Relaxed surfaces of Hf2Y2N3 (R-3m)

Miller indices refer to the conventional cell with roughly a = 3.3 Å, c = 32.0 Å. A slab's termination, or an adsorbate's site, needn't be the most stable one. Unless it was free, the lattice is the bulk crystal's, which may come from another functional.

A (10-17) slab (10 Hf, 15 N and 10 Y atoms), relaxed in r2SCAN:
35
Lattice="3.3424 0 0 -1.6712 12.7675 0 0 0 25.6851" pbc="T T F"
N 1.671 0.016 7.869
Y 0 1.875 7.859
N 1.671 3.551 7.891
Hf 1.671 11.438 7.888
Y 0 5.226 7.987
N 1.671 7.163 8.122
Hf 0 8.547 8.337
Hf 1.671 0.096 10.178
N 0 1.639 10.218
Y 1.671 3.381 10.304
N 0 5.108 10.296
Y 1.671 6.776 10.5
N 0 8.601 10.486
Hf 1.671 10.189 10.676
Hf 0 1.604 12.566
N 1.671 3.147 12.726
Y 0 4.905 12.778
N 1.671 6.643 12.843
Y 0 8.38 12.907
N 1.671 10.138 12.96
Hf 0 11.681 13.119
Hf 1.671 3.096 15.009
N 0 4.684 15.199
Y 1.671 6.509 15.185
N 0 8.177 15.389
Y 1.671 9.904 15.381
Hf 0 0.421 15.507
N 0 11.646 15.468
Hf 0 4.738 17.348
N 1.671 6.122 17.563
Y 0 8.059 17.698
N 0 0.502 17.816
Hf 1.671 1.847 17.797
N 1.671 9.734 17.794
Y 0 11.41 17.826

A (1 0 -1 16) slab (14 Hf, 21 N and 14 Y atoms), relaxed in r2SCAN:
49
Lattice="3.3424 0 0 0 18.8605 0 0 0 26.4655" pbc="T T F"
Y 0 12.927 7.571
N 0 5.706 8.214
N 1.671 11.51 8.17
Hf 1.671 0.167 8.43
Hf 1.671 4.598 8.465
N 0 17.691 8.621
Y 0 9.895 8.869
Y 1.671 15.712 9.134
N 1.671 8.368 9.64
N 0 14.03 9.591
Hf 0 6.887 9.91
Hf 0 2.375 10.115
N 1.671 0.862 10.377
Y 1.671 12.385 10.413
Y 0 18.024 11.011
N 0 10.691 11.076
N 1.671 16.369 11.376
Hf 1.671 9.26 11.632
Hf 1.671 4.7 11.678
Y 0 14.761 12.007
N 0 3.225 12.102
Y 1.671 1.547 12.733
N 1.671 13.11 12.725
Hf 0 11.645 13.142
N 0 18.767 13.233
Hf 0 7.028 13.324
N 1.671 5.563 13.74
Y 1.671 17.125 13.732
N 0 15.447 14.364
Y 0 3.912 14.459
Hf 1.671 9.413 14.833
Hf 1.671 13.973 14.788
N 1.671 2.304 15.09
N 0 7.982 15.39
Y 0 0.649 15.454
Y 1.671 6.288 16.052
N 1.671 17.811 16.088
Hf 0 16.298 16.351
Hf 0 11.786 16.555
N 1.671 10.304 16.826
N 0 4.643 16.874
Y 1.671 2.96 17.332
Y 0 8.778 17.597
N 0 0.982 17.844
Hf 1.671 14.075 18.001
Hf 1.671 18.506 18.036
N 1.671 7.163 18.295
N 0 12.967 18.252
Y 0 5.745 18.894

A (1 0 -1 10) slab (10 Hf, 15 N and 10 Y atoms), relaxed in r2SCAN:
35
Lattice="3.3424 0 0 0 14.5082 0 0 0 25.0962" pbc="T T F"
N 1.671 1.793 7.791
Hf 0 3.133 7.883
Y 0 14.216 8.005
N 1.671 12.578 8.159
Y 0 10.869 8.422
N 1.671 9.036 8.735
Hf 0 7.681 8.961
N 0 3.487 9.906
Hf 1.671 5.083 9.971
Y 1.671 1.675 10.235
N 0 14.499 10.272
Y 1.671 12.768 10.583
N 0 11.039 10.759
Hf 1.671 9.495 11.003
Hf 0 6.987 11.985
N 1.671 5.397 12.108
Y 0 3.648 12.361
N 1.671 1.925 12.548
Y 0 0.202 12.735
N 1.671 12.961 12.988
Hf 0 11.371 13.111
Hf 1.671 8.864 14.093
N 0 7.32 14.337
Y 1.671 5.59 14.513
N 0 3.859 14.825
Y 1.671 2.175 14.862
Hf 1.671 13.275 15.125
N 0 0.364 15.19
Hf 0 10.678 16.135
N 1.671 9.323 16.361
Y 0 7.489 16.674
N 1.671 5.78 16.937
Y 0 4.142 17.092
Hf 0 0.717 17.213
N 1.671 2.058 17.305

A (1 0 -1 19) slab (14 Hf, 21 N and 14 Y atoms), relaxed in r2SCAN:
49
Lattice="3.3424 0 0 -1.6712 21.2948 0 0 0 25.5706" pbc="T T F"
Y 0 11.414 7.546
Hf 1.671 17.586 7.972
N 1.671 10.039 8.241
N 0 16.277 8.272
N 0 4.178 8.837
Y 1.671 14.332 8.889
Y 0 8.477 9.064
Hf 1.671 3.102 9.201
Hf 0 20.071 9.419
N 0 12.686 9.47
N 1.671 18.507 9.823
N 1.671 6.997 9.969
Hf 0 5.543 10.387
Y 1.671 11.084 10.416
Y 0 16.808 10.612
Hf 0 1 11.034
N 1.671 15.186 11.065
N 0 9.451 11.208
N 0 20.878 11.448
Hf 1.671 8.085 11.849
Y 0 13.611 11.786
Y 1.671 19.277 12.141
Hf 1.671 3.48 12.36
N 1.671 12.02 12.62
N 0 17.67 12.785
N 0 2.026 12.951
Hf 0 10.566 13.21
Y 1.671 16.064 13.429
Hf 0 5.961 13.722
Y 1.671 0.435 13.785
N 0 14.463 14.122
N 1.671 4.596 14.362
Hf 1.671 13.046 14.536
N 1.671 20.155 14.506
Y 0 18.533 14.958
Y 0 2.962 15.155
Hf 1.671 8.504 15.184
N 0 7.049 15.601
N 1.671 16.834 15.747
N 1.671 1.36 16.101
Hf 0 15.27 16.151
Hf 0 10.944 16.37
Y 1.671 5.57 16.507
N 1.671 9.869 16.733
Y 1.671 21.009 16.681
N 0 4.007 17.33
N 0 19.064 17.299
Hf 1.671 17.755 17.598
Y 1.671 2.633 18.024

A (1 0 -1 13) slab (12 Hf, 18 N and 12 Y atoms), relaxed in r2SCAN:
42
Lattice="3.3424 0 0 -1.6712 16.5748 0 0 0 26.6054" pbc="T T F"
N 0 12.025 7.955
Y 1.671 2.572 8.065
Hf 1.671 10.919 8.1
N 0 1.11 8.511
Y 0 16.02 9.035
Hf 0 8.345 9.444
N 1.671 6.993 9.622
N 1.671 14.444 9.658
Hf 0 12.968 9.793
Y 0 5.131 9.936
N 1.671 3.424 10.204
Y 0 1.745 10.842
Hf 1.671 10.553 11.248
N 1.671 0.011 11.318
N 0 9.031 11.492
Hf 1.671 15.114 11.726
Y 1.671 7.287 11.995
N 0 5.597 12.245
Y 1.671 3.942 12.694
Hf 0 12.698 13.128
N 0 2.226 13.222
N 1.671 11.209 13.383
Hf 1.671 0.737 13.478
Y 0 9.492 13.911
N 1.671 7.838 14.361
Y 0 6.147 14.611
Hf 1.671 14.896 14.88
N 1.671 4.404 15.114
N 0 13.424 15.288
Hf 0 2.882 15.357
Y 1.671 11.69 15.763
N 0 10.011 16.401
Y 1.671 8.304 16.669
Hf 1.671 0.467 16.812
N 1.671 15.566 16.948
N 0 6.442 16.984
Hf 1.671 5.09 17.162
Y 0 13.99 17.571
N 1.671 12.325 18.094
Hf 0 2.516 18.506
Y 0 10.863 18.54
N 1.671 1.41 18.651

A (0001) slab (2 Hf, 3 N and 2 Y atoms), relaxed in r2SCAN with the first 3 atoms held:
7
Lattice="3.3424 0 0 -1.6712 2.8946 0 0 0 24.5894" pbc="T T F"
Y 1.671 0.965 10.456
N 0 0 12.002
Hf 0 1.93 13.168
Y 0 0 7.671
N 0 1.93 8.985
Hf 1.671 0.965 16.052
N 0 0 16.644

A (1 0 -1 13) slab (12 Hf, 18 N and 12 Y atoms), relaxed in r2SCAN with the first 16 atoms held:
42
Lattice="3.3424 0 0 -1.6712 16.5748 0 0 0 26.4135" pbc="T T F"
Y 0 14.927 11.195
Hf 0 7.071 11.434
N 1.671 5.578 11.686
N 1.671 13.187 11.734
Hf 0 11.695 11.985
Y 0 3.838 12.225
N 1.671 2.191 12.656
Y 0 0.543 13.087
Hf 1.671 9.261 13.326
N 0 7.769 13.578
N 0 15.378 13.626
Hf 1.671 13.885 13.878
Y 1.671 6.028 14.117
N 0 4.381 14.548
Y 1.671 2.734 14.979
Hf 0 11.452 15.219
Hf 0 2.73 7.839
N 1.671 1.378 7.947
N 1.671 8.552 8.184
Hf 0 7.423 8.323
Y 1.671 15.981 8.444
N 0 14.396 8.842
Y 1.671 12.743 9.32
Hf 1.671 4.894 9.646
N 0 3.371 9.804
N 0 11.074 9.899
Hf 1.671 9.581 9.981
Y 1.671 1.631 10.383
N 1.671 16.553 10.676
N 0 0.986 15.498
N 1.671 9.957 15.563
Hf 0 16.007 15.675
Y 0 8.246 15.997
N 1.671 6.54 16.627
Y 0 4.866 16.937
Hf 1.671 13.581 16.968
N 1.671 2.904 17.354
N 0 12.254 17.355
Hf 0 1.555 17.479
Y 1.671 10.529 17.849
N 0 8.878 18.346
Y 1.671 7.397 18.779

A (1 0 -1 19) slab (14 Hf, 21 N and 14 Y atoms), relaxed in r2SCAN:
49
Lattice="3.3424 0 0 -1.6712 21.2948 0 0 0 28.2755" pbc="T T F"
Hf 0 2.11 7.864
N 1.671 0.813 8.221
Y 1.671 20.253 9.034
Hf 1.671 4.638 9.2
N 0 3.159 9.656
N 0 18.752 9.685
Y 1.671 17.216 10.451
Y 1.671 1.519 10.561
Hf 0 7.103 10.655
N 1.671 5.701 11.09
N 1.671 21.242 11.117
N 0 15.561 11.273
Hf 1.671 14.348 11.902
Y 0 19.696 11.911
Y 0 4.054 11.968
Hf 1.671 9.661 12.123
N 0 8.227 12.531
N 1.671 18.106 12.631
N 1.671 2.474 12.683
Hf 0 16.687 13.315
Y 0 0.899 13.408
Y 1.671 6.557 13.423
Hf 0 12.128 13.624
N 0 4.984 14.138
N 1.671 10.662 14.055
N 0 20.6 14.221
Hf 1.671 19.134 14.651
Y 1.671 3.41 14.853
Y 0 9.069 14.867
Hf 1.671 14.575 14.961
N 1.671 7.493 15.592
N 0 13.156 15.645
N 0 1.741 15.744
Hf 1.671 0.307 16.152
Y 0 5.914 16.308
Y 1.671 11.567 16.365
Hf 0 16.914 16.373
N 1.671 15.701 17.003
N 1.671 4.266 17.185
N 0 10.02 17.159
Hf 0 2.865 17.621
Y 1.671 8.449 17.715
Y 0 14.046 17.825
N 0 6.808 18.62
N 1.671 12.51 18.59
Hf 1.671 5.329 19.076
Y 0 11.01 19.242
N 1.671 9.154 20.054
Hf 0 7.858 20.411

A (1 0 -1 22) slab (16 Hf, 24 N and 16 Y atoms), relaxed in r2SCAN:
56
Lattice="3.3424 0 0 0 23.8323 0 0 0 29.2094" pbc="T T F"
Hf 0 1.886 7.87
N 1.671 0.609 8.31
Hf 1.671 4.486 9.042
Y 0 22.652 9.231
N 0 3.037 9.596
N 1.671 21.193 9.974
Hf 0 7.004 10.332
Y 1.671 1.464 10.599
Y 0 19.711 10.828
N 1.671 5.64 10.883
N 0 23.765 11.252
Hf 1.671 9.631 11.657
N 1.671 18.112 11.749
Y 0 4.074 11.842
N 0 8.281 12.131
Y 1.671 22.274 12.137
Hf 0 16.941 12.452
N 1.671 2.547 12.666
Hf 0 12.283 12.946
N 0 20.733 12.952
Y 1.671 6.655 13.145
N 1.671 10.882 13.441
Y 0 1.023 13.483
Hf 1.671 19.362 13.719
N 0 5.147 13.963
Hf 1.671 14.838 14.304
Y 0 9.266 14.446
N 1.671 23.32 14.39
Y 1.671 3.625 14.763
N 0 13.403 14.819
Hf 0 21.885 14.905
N 1.671 7.744 15.247
Hf 0 17.362 15.491
Y 1.671 11.868 15.727
N 0 2.009 15.769
Y 0 6.235 16.065
Hf 1.671 0.608 16.263
N 1.671 15.99 16.258
N 0 10.344 16.543
Hf 1.671 19.783 16.758
N 1.671 4.61 17.078
Y 0 14.449 17.072
Y 1.671 8.817 17.367
N 0 18.611 17.46
Hf 0 3.259 17.552
N 1.671 12.958 17.958
N 0 7.251 18.326
Y 1.671 17.012 18.382
Y 0 11.426 18.61
Hf 1.671 5.887 18.877
N 0 15.53 19.235
N 1.671 9.854 19.614
Y 1.671 14.071 19.979
Hf 0 8.405 20.167
N 0 12.282 20.899
Hf 1.671 11.005 21.34

A (1 0 -1 28) slab (20 Hf, 30 N and 20 Y atoms), relaxed in r2SCAN with the first 30 atoms held:
70
Lattice="3.3424 0 0 0 29.1078 0 0 0 28.3252" pbc="T T F"
Hf 0 12.278 11.96
Hf 1.671 19.516 12.056
N 1.671 23.533 12.41
Y 1.671 27.69 12.412
N 1.671 2.687 12.546
Y 1.671 6.791 12.681
N 1.671 10.948 12.683
Hf 1.671 14.965 13.037
Hf 0 22.203 13.133
Y 0 1.269 13.49
N 0 26.219 13.487
N 0 5.373 13.624
Y 0 9.478 13.758
N 0 13.635 13.76
Hf 0 17.651 14.115
Hf 1.671 24.89 14.21
Y 1.671 3.955 14.567
N 1.671 28.906 14.565
N 1.671 8.06 14.701
Y 1.671 12.164 14.836
N 1.671 16.321 14.838
Hf 1.671 20.338 15.192
Hf 0 27.576 15.288
N 0 2.485 15.642
Y 0 6.642 15.644
N 0 10.746 15.779
Y 0 14.851 15.913
N 0 19.008 15.915
Hf 0 23.024 16.27
Hf 1.671 1.155 16.365
Hf 0 1.677 7.821
N 1.671 0.463 8.395
Y 1.671 24.876 8.461
Hf 1.671 4.314 8.769
N 0 23.637 9.356
Y 0 27.861 9.38
N 0 2.94 9.471
Hf 0 6.927 9.848
N 1.671 26.378 10.221
Y 1.671 22.224 10.361
N 1.671 5.614 10.517
Y 1.671 1.444 10.586
N 1.671 18.037 10.594
Hf 1.671 9.621 10.943
Hf 0 17.007 11.04
N 0 20.898 11.434
Y 0 24.993 11.371
N 0 29.072 11.394
Y 0 4.135 11.604
N 0 8.298 11.556
Y 1.671 9.298 16.721
N 1.671 5.135 16.769
N 1.671 13.469 16.931
N 1.671 21.642 16.892
Y 1.671 17.548 16.954
Hf 1.671 25.533 17.286
Hf 0 3.811 17.382
Y 0 11.989 17.739
N 0 24.504 17.731
N 0 7.819 17.808
Y 0 20.317 17.964
N 0 16.162 18.104
Hf 1.671 6.506 18.477
N 1.671 10.493 18.854
Y 1.671 14.679 18.946
N 1.671 18.904 18.969
Hf 0 9.119 19.556
N 0 12.97 19.93
Y 0 17.665 19.864
Hf 1.671 11.756 20.504
